Relaxed structures: IrPd7

In IrPd7, every Pd atom was replaced by Zn, Ag or Au. Each began in the structure of IrPd7, and the atoms and the lattice relaxed within its symmetry.

IrPd7 (Fm-3m), relaxed in PBEsol (VASP):
{"group": "Fm-3m", "cell": {"a": 7.729}, "sites": [["Ir", "4b", 0, 0, 0.5], ["Pd", "4a", 0, 0, 0], ["Pd", "24d", 0, 0.25, 0.25]]}

IrPd7 (Fm-3m), relaxed in LDA (GPAW):
{"group": "Fm-3m", "cell": {"a": 7.668}, "sites": [["Ir", "4b", 0, 0, 0.5], ["Pd", "4a", 0, 0, 0], ["Pd", "24d", 0, 0.25, 0.25]]}

IrPd7 (Fm-3m), relaxed in mBEEF (VASP):
{"group": "Fm-3m", "cell": {"a": 7.737}, "sites": [["Ir", "4b", 0, 0, 0.5], ["Pd", "4a", 0, 0, 0], ["Pd", "24d", 0, 0.25, 0.25]]}

IrPd7 (Fm-3m), relaxed in HSE06 (VASP):
{"group": "Fm-3m", "cell": {"a": 7.78}, "sites": [["Ir", "4b", 0, 0, 0.5], ["Pd", "4a", 0, 0, 0], ["Pd", "24d", 0, 0.25, 0.25]]}

IrPd7 (Fm-3m), relaxed in vdW-DF2 (SIESTA):
{"group": "Fm-3m", "cell": {"a": 8.127}, "sites": [["Ir", "4b", 0, 0, 0.5], ["Pd", "4a", 0, 0, 0], ["Pd", "24d", 0, 0.25, 0.25]]}

IrZn7 (Fm-3m), relaxed in r2SCAN (VASP):
{"group": "Fm-3m", "cell": {"a": 7.617}, "sites": [["Ir", "4b", 0, 0, 0.5], ["Zn", "4a", 0, 0, 0], ["Zn", "24d", 0, 0.25, 0.25]]}

IrZn7 (Fm-3m), relaxed in mBEEF (VASP):
{"group": "Fm-3m", "cell": {"a": 7.634}, "sites": [["Ir", "4b", 0, 0, 0.5], ["Zn", "4a", 0, 0, 0], ["Zn", "24d", 0, 0.25, 0.25]]}

IrZn7 (Fm-3m), relaxed in HSE06 (VASP):
{"group": "Fm-3m", "cell": {"a": 7.694}, "sites": [["Ir", "4b", 0, 0, 0.5], ["Zn", "4a", 0, 0, 0], ["Zn", "24d", 0, 0.25, 0.25]]}

IrAg7 (Fm-3m), relaxed in mBEEF (VASP):
{"group": "Fm-3m", "cell": {"a": 8.113}, "sites": [["Ag", "4a", 0, 0, 0], ["Ag", "24d", 0, 0.25, 0.25], ["Ir", "4b", 0, 0, 0.5]]}

IrAg7 (Fm-3m), relaxed in HSE06 (VASP):
{"group": "Fm-3m", "cell": {"a": 8.168}, "sites": [["Ag", "4a", 0, 0, 0], ["Ag", "24d", 0, 0.25, 0.25], ["Ir", "4b", 0, 0, 0.5]]}

IrAu7 (Fm-3m), relaxed in PBEsol (VASP):
{"group": "Fm-3m", "cell": {"a": 8.095}, "sites": [["Au", "4a", 0, 0, 0], ["Au", "24d", 0, 0.25, 0.25], ["Ir", "4b", 0, 0, 0.5]]}

IrAu7 (Fm-3m), relaxed in LDA (GPAW):
{"group": "Fm-3m", "cell": {"a": 8.077}, "sites": [["Au", "4a", 0, 0, 0], ["Au", "24d", 0, 0.25, 0.25], ["Ir", "4b", 0, 0, 0.5]]}

IrAu7 (Fm-3m), relaxed in mBEEF (VASP):
{"group": "Fm-3m", "cell": {"a": 8.072}, "sites": [["Au", "4a", 0, 0, 0], ["Au", "24d", 0, 0.25, 0.25], ["Ir", "4b", 0, 0, 0.5]]}

IrAu7 (Fm-3m), relaxed in HSE06 (VASP):
{"group": "Fm-3m", "cell": {"a": 8.166}, "sites": [["Au", "4a", 0, 0, 0], ["Au", "24d", 0, 0.25, 0.25], ["Ir", "4b", 0, 0, 0.5]]}

IrAu7 (Fm-3m), relaxed in vdW-DF2 (SIESTA):
{"group": "Fm-3m", "cell": {"a": 8.623}, "sites": [["Au", "4a", 0, 0, 0], ["Au", "24d", 0, 0.25, 0.25], ["Ir", "4b", 0, 0, 0.5]]}

IrAg7 (Fm-3m), held on the lattice of IrPd7, relaxed in PBEsol (VASP):
{"group": "Fm-3m", "cell": {"a": 7.729}, "sites": [["Ag", "4a", 0, 0, 0], ["Ag", "24d", 0, 0.25, 0.25], ["Ir", "4b", 0, 0, 0.5]]}

IrAg7 (Fm-3m), held on the lattice of IrPd7, relaxed in r2SCAN (VASP):
{"group": "Fm-3m", "cell": {"a": 7.801}, "sites": [["Ag", "4a", 0, 0, 0], ["Ag", "24d", 0, 0.25, 0.25], ["Ir", "4b", 0, 0, 0.5]]}

IrAg7 (Fm-3m), held on the lattice of IrPd7, relaxed in mBEEF (VASP):
{"group": "Fm-3m", "cell": {"a": 7.737}, "sites": [["Ag", "4a", 0, 0, 0], ["Ag", "24d", 0, 0.25, 0.25], ["Ir", "4b", 0, 0, 0.5]]}

IrAg7 (Fm-3m), held on the lattice of IrPd7, relaxed in HSE06 (VASP):
{"group": "Fm-3m", "cell": {"a": 7.78}, "sites": [["Ag", "4a", 0, 0, 0], ["Ag", "24d", 0, 0.25, 0.25], ["Ir", "4b", 0, 0, 0.5]]}
